Relaxed structures: amorphous Fe53Ni24Zr18Al5

A learned potential made each cell by melting and quenching, and DFT then relaxed it at 0 K.

A cell of the glass, with its volume free (Al4Fe52Ni24Zr18), relaxed in r2SCAN:
98
Lattice="10.9972 0 0 0 10.9972 0 0 0 10.9972" pbc="T T T"
Fe 9.869 1.952 0.038
Fe 7.193 4.985 0.321
Fe 3.729 2.401 0.378
Fe 6.376 7.317 0.614
Ni 2.49 8.681 0.628
Zr 8.54 9.063 0.631
Ni 10.306 10.754 0.656
Fe 0.596 3.135 1.077
Fe 4.829 5.122 1.085
Ni 3.686 10.7 1.073
Fe 0.128 8.011 1.197
Ni 6.27 10.032 1.166
Fe 8.093 0.931 1.371
Fe 0.353 5.606 1.488
Fe 8.91 6.548 1.484
Fe 2.625 6.425 1.67
Zr 5.691 2.655 1.937
Ni 1.246 10.321 1.942
Zr 8.883 3.757 2.045
Fe 2.865 4.031 2.021
Zr 4.744 8.206 2.457
Fe 10.618 1.236 2.614
Fe 6.689 5.839 2.562
Zr 2.617 1.389 2.823
Ni 5.071 0.027 2.954
Fe 1.677 8.259 3.003
Ni 7.457 8.187 3.243
Ni 0.836 3.469 3.252
Fe 4.418 5.479 3.407
Zr 9.961 9.377 3.38
Al 7.318 10.599 3.434
Ni 10.473 6.836 3.495
Ni 7.82 1.991 3.676
Fe 3.119 9.907 3.918
Ni 8.439 6.004 4.027
Zr 1.684 5.627 4.154
Ni 5.05 1.649 4.548
Fe 3.449 3.388 4.451
Fe 0.987 10.597 4.583
Zr 6.397 3.983 4.677
Fe 3.431 7.618 4.771
Fe 0.832 1.891 4.908
Zr 9.857 3.787 4.863
Fe 6.102 6.827 4.945
Al 9.464 0.817 4.996
Fe 0.752 8.146 5.234
Zr 5.386 9.669 5.444
Al 3.039 1.14 5.742
Ni 8.101 9.828 5.7
Fe 3.993 5.293 5.758
Fe 9.198 7.787 5.799
Fe 6.823 1.083 5.866
Fe 10.8 6.011 6.13
Fe 8.09 5.488 6.25
Fe 10.623 10.075 6.607
Fe 8.057 2.963 6.655
Fe 2.148 6.657 6.736
Fe 4.834 2.996 6.85
Zr 1.773 3.738 6.824
Zr 2.485 9.517 6.814
Fe 4.519 7.346 6.897
Fe 10.646 1.865 7.002
Fe 5.936 5.215 7.209
Fe 6.96 7.807 7.274
Fe 8.702 0.608 7.395
Fe 4.647 0.596 7.497
Ni 10.014 4.176 7.484
Fe 0.256 7.886 7.682
Fe 6.801 10.451 7.785
Ni 1.639 0.779 7.868
Fe 9.317 6.481 7.992
Fe 4.883 9.269 8.241
Ni 6.677 1.987 8.34
Ni 3.591 5.394 8.264
Al 9.008 9.095 8.405
Ni 0.74 5.577 8.462
Ni 7.715 4.551 8.654
Fe 3.321 2.225 8.762
Ni 9.009 2.48 8.846
Ni 2.962 7.858 8.842
Ni 10.441 0.499 9.081
Ni 0.465 2.832 9.107
Fe 5.54 6.903 9.098
Fe 3.195 10.418 9.419
Zr 5.317 3.897 9.716
Fe 6.813 9.061 9.702
Zr 0.714 9.426 9.72
Fe 7.863 6.847 9.808
Fe 8.175 0.313 9.899
Fe 10.148 7.313 10.131
Zr 5.432 0.601 10.239
Zr 9.866 4.702 10.224
Zr 2.227 4.358 10.342
Fe 1.406 6.848 10.39
Ni 7.542 2.693 10.68
Fe 3.858 6.619 10.678
Fe 4.639 8.882 10.667
Zr 1.59 1.058 10.787

A cell of the glass, with its volume free (Al6Fe54Ni24Zr18), relaxed in r2SCAN:
102
Lattice="11.1584 0 0 0 11.1584 0 0 0 11.1584" pbc="T T T"
Zr 7.892 2.083 0.168
Ni 3.587 8.356 0.205
Zr 3.2 0.119 0.378
Fe 5.374 2.751 0.51
Fe 3.199 3.619 0.612
Zr 0.656 4.827 0.717
Fe 3.095 6.152 0.712
Fe 10.688 2.133 0.937
Fe 7.864 8.573 0.929
Fe 6.195 0.039 0.996
Fe 9.208 4.342 1.069
Fe 8.949 11.113 1.213
Ni 5.161 5.257 1.493
Fe 7.631 6.172 1.652
Fe 10.019 7.063 1.682
Fe 0.26 11.037 1.788
Fe 1.818 2.052 1.892
Zr 1.47 8.547 1.899
Al 5.549 7.777 1.957
Ni 4.228 9.713 2.385
Al 6.802 3.905 2.546
Fe 9.708 9.263 2.537
Zr 4.58 1.47 2.671
Fe 9.239 2.707 2.74
Fe 7.232 1.493 2.83
Ni 0.993 6.138 3.028
Ni 3.51 7.02 3
Fe 0.297 3.561 3.097
Zr 3.063 4.424 3.155
Zr 6.909 10.144 3.285
Fe 2.369 10.917 3.289
Fe 7.945 7.698 3.543
Ni 6.041 6.091 3.641
Al 9.453 0.42 3.651
Zr 9.322 5.321 3.794
Fe 0.615 1.271 3.866
Fe 10.663 7.743 4.192
Ni 0.273 10.009 4.155
Fe 5.012 8.44 4.485
Fe 3.063 1.878 4.681
Ni 4.345 10.736 4.722
Fe 7.785 3.151 4.8
Fe 5.976 1.4 4.918
Fe 5.247 3.6 5.025
Zr 2.186 8.057 4.99
Ni 8.896 9.626 5.017
Fe 10.096 2.806 5.145
Al 0.79 4.944 5.108
Al 4.286 6.032 5.236
Fe 6.959 5.242 5.604
Ni 8.179 0.917 5.68
Fe 2.972 3.883 5.839
Fe 8.973 7.388 5.818
Fe 1.077 2.379 5.885
Fe 10.555 0.401 5.962
Al 6.504 10.378 6.077
Ni 10.973 9.097 6.306
Zr 1.944 11.023 6.354
Fe 11.142 6.697 6.539
Zr 6.64 7.604 6.77
Fe 4.223 9.556 6.807
Fe 7.015 3.119 7.033
Zr 9.216 4.918 7.139
Fe 2.164 5.765 7.166
Ni 3.811 7.386 7.162
Zr 4.735 1.291 7.265
Ni 0.497 4.053 7.401
Fe 9.436 2.106 7.462
Zr 4.694 4.751 7.721
Zr 8.842 10.139 7.682
Fe 2.52 2.641 7.828
Fe 9.579 7.657 8.153
Zr 1.396 8.3 8.197
Fe 0.443 1.585 8.263
Fe 7.322 1.138 8.432
Ni 6.12 9.972 8.438
Ni 0.111 10.432 8.439
Fe 6.971 5.618 8.8
Ni 0.242 5.917 8.897
Ni 2.525 0.437 9.008
Fe 5.255 7.569 8.996
Ni 8.384 3.516 9.191
Fe 3.828 9.606 9.151
Fe 6.069 3.05 9.296
Fe 2.159 4.535 9.485
Fe 3.094 6.706 9.508
Ni 7.639 8.266 9.465
Ni 9.528 0.931 9.644
Fe 10.669 3.455 9.62
Ni 3.85 2.555 9.682
Fe 5.466 0.684 9.986
Ni 4.652 4.904 10.298
Zr 9.169 6.158 10.341
Fe 7.686 10.551 10.285
Fe 1.569 2.392 10.437
Ni 1.683 9.554 10.417
Fe 0.423 0.419 10.624
Zr 10.231 9.206 10.722
Ni 0.94 7.225 10.813
Fe 5.662 9.299 10.907
Fe 6.198 6.813 10.954
Fe 6.993 4.554 11.063

A cell of the glass, with its volume free (Al4Fe52Ni24Zr18), relaxed in r2SCAN:
98
Lattice="11.0001 0 0 0 11.0001 0 0 0 11.0001" pbc="T T T"
Fe 0.221 10.139 0.073
Fe 1.983 1.152 0.531
Ni 0.839 3.472 0.513
Zr 10.662 5.775 0.499
Ni 2.55 9.809 0.466
Ni 2.46 5.699 0.644
Fe 6.899 0.583 0.661
Fe 7.57 9.19 0.722
Fe 3.246 3.328 0.904
Ni 3.782 7.649 0.888
Ni 5.984 2.846 0.962
Fe 8.017 6.792 1.198
Fe 10.695 1.514 1.484
Fe 9.192 10.725 1.529
Fe 1.508 7.859 1.639
Fe 10.202 8.439 1.671
Zr 5.051 5.4 1.77
Fe 7.898 4.462 1.966
Fe 5.902 7.991 1.971
Zr 4.345 0.918 2.055
Ni 10.192 3.756 2.393
Ni 1.808 2.255 2.627
Ni 3.829 9.382 2.563
Fe 6.312 10.335 2.685
Zr 1.189 10.514 2.682
Zr 1.698 4.93 2.936
Zr 7.977 1.692 2.978
Fe 9.578 6.16 2.962
Ni 3.083 7.064 3.201
Ni 3.96 3.236 3.256
Fe 7.039 6.088 3.528
Zr 8.147 8.692 3.501
Fe 6.259 3.74 3.765
Ni 9.837 10.681 3.919
Zr 0.327 7.904 4.147
Ni 5.667 1.469 4.237
Zr 10.881 2.315 4.36
Fe 8.62 4.253 4.399
Zr 5.166 7.693 4.54
Fe 4.312 5.239 4.569
Ni 2.678 9.229 4.682
Fe 4.893 10.225 4.654
Zr 2.904 1.179 4.826
Fe 10.767 5.186 4.887
Ni 7.456 10.879 5.094
Ni 2.163 3.718 5.165
Fe 8.746 6.742 5.24
Fe 2.334 6.44 5.504
Fe 0.723 10.576 5.526
Fe 4.625 3.243 5.69
Al 6.676 5.079 5.879
Fe 9.357 9.151 5.975
Fe 9.718 0.677 6.127
Zr 7.64 2.369 6.141
Al 5.297 0.845 6.502
Ni 9.967 3.279 6.634
Fe 10.787 7.1 6.553
Fe 6.834 7.412 6.593
Fe 3.942 8.544 6.681
Fe 1.501 8.639 6.698
Fe 6.292 9.616 6.8
Fe 4.539 5.936 7.019
Fe 2.784 10.666 7.01
Al 0.856 4.854 7.067
Fe 9.141 5.38 7.182
Zr 1.062 1.872 7.338
Ni 3.058 4.108 7.495
Ni 8.26 10.62 7.614
Fe 5.706 3.464 7.682
Fe 2.291 6.81 7.946
Fe 8.717 7.793 7.916
Fe 3.838 1.91 8.071
Zr 10.894 9.866 8.303
Ni 9.377 1.648 8.392
Fe 6.651 5.867 8.423
Ni 4.7 10.51 8.434
Fe 5.262 7.962 8.484
Ni 7.991 3.71 8.56
Fe 10.84 6.567 8.829
Ni 2.871 8.964 8.909
Zr 6.653 1.282 9.082
Fe 10.547 3.894 9.099
Fe 7.207 9.259 9.273
Fe 2.31 0.235 9.359
Fe 1.703 5.107 9.538
Fe 2.213 2.775 9.632
Fe 8.709 5.813 9.67
Zr 4.63 4.268 9.808
Ni 3.8 6.726 9.783
Fe 0.099 1.424 9.996
Fe 8.97 10.886 10.134
Fe 1.372 7.798 10.315
Al 9.458 8.21 10.32
Fe 4.256 1.409 10.44
Fe 6.24 7.121 10.581
Ni 6.974 4.785 10.781
Zr 4.968 9.687 10.841
Zr 8.822 2.802 10.974

A cell of the glass, with its volume free (Al6Fe54Ni24Zr18), relaxed in r2SCAN:
102
Lattice="11.1614 0 0 0 11.1614 0 0 0 11.1614" pbc="T T T"
Al 2.005 8.631 0.076
Fe 0.19 10.365 0.196
Fe 11.142 2.278 0.334
Fe 9.068 9.189 0.335
Zr 10.673 4.973 0.369
Fe 6.155 3.259 0.469
Zr 3.458 4.675 0.616
Fe 8.735 2.639 0.669
Ni 10.909 7.571 0.669
Ni 2.355 2.26 0.909
Zr 7.086 0.201 1.12
Fe 4.468 1.329 1.155
Ni 2.435 10.841 1.241
Fe 7.923 5.001 1.42
Fe 4.277 7.308 1.425
Ni 1.865 6.713 1.608
Fe 9.707 0.449 1.662
Zr 6.96 7.908 1.962
Fe 5.51 5.337 2.245
Fe 0.679 1.129 2.262
Fe 9.314 6.958 2.431
Ni 4.83 10.1 2.436
Zr 0.253 9.278 2.513
Ni 2.832 8.804 2.565
Fe 6.799 3.192 2.722
Al 1.482 3.632 2.653
Ni 4.178 3.258 2.754
Ni 8.781 9.709 2.944
Fe 0.187 6.011 2.964
Zr 9.762 3.382 3.063
Fe 3.078 5.578 3.305
Fe 5.716 1.2 3.362
Zr 2.985 0.956 3.509
Fe 8.189 1.106 3.518
Fe 7.386 5.58 3.67
Fe 10.526 0.534 4.021
Fe 1.675 7.478 4.316
Zr 4.842 7.383 4.362
Zr 6.422 10.026 4.353
Ni 7.984 7.796 4.509
Fe 5.176 4.7 4.583
Fe 10.464 7.875 4.563
Fe 3.547 9.724 4.575
Fe 0.562 2.468 4.858
Fe 2.96 3.536 4.922
Fe 7.376 3.472 4.937
Fe 0.932 4.856 4.861
Al 1.151 10.279 5.044
Fe 5.016 2.419 5.332
Zr 9.421 5.53 5.36
Ni 9.372 2.102 5.584
Zr 9.18 10.2 5.601
Fe 7.105 1.197 5.652
Fe 2.915 5.833 5.824
Ni 2.393 1.373 5.944
Ni 4.694 0.257 6.012
Fe 6.748 5.781 6.139
Ni 2.536 8.227 6.341
Fe 6.907 8.058 6.585
Fe 4.675 9.148 6.61
Fe 0.42 6.413 6.681
Ni 9.321 7.744 6.795
Ni 10.525 3.79 6.919
Fe 0.288 8.88 6.869
Fe 4.888 4.234 6.999
Zr 0.06 0.929 7.21
Al 6.785 10.403 7.212
Fe 2.538 10.596 7.193
Fe 4.594 6.816 7.29
Zr 7.854 3.613 7.521
Zr 1.868 3.827 7.496
Fe 8.501 0.995 7.73
Fe 3.78 1.908 7.734
Fe 6.084 1.598 7.835
Fe 2.269 6.593 8.132
Ni 9.444 9.919 8.125
Ni 9.12 5.783 8.238
Fe 4.597 10.813 8.481
Fe 6.511 6.044 8.583
Fe 5.593 8.595 8.685
Fe 2.957 8.891 8.789
Ni 0.136 5.203 8.855
Al 8.113 8.083 8.906
Ni 0.669 10.15 8.885
Ni 3.794 5.043 9.101
Fe 10.149 3.082 9.308
Fe 5.77 3.732 9.333
Zr 10.93 7.776 9.312
Fe 7.112 10.548 9.617
Fe 7.537 2.018 9.837
Zr 2.18 0.679 9.932
Fe 3.713 2.761 9.948
Zr 9.676 0.449 10.073
Ni 1.503 3.68 10.148
Fe 4.045 7.189 10.082
Ni 5.345 1.176 10.161
Fe 8.08 4.461 10.179
Fe 1.764 6.252 10.427
Ni 6.641 8.292 10.734
Ni 8.657 6.752 10.916
Al 6.07 5.889 11.028
Zr 4.578 9.838 11.084
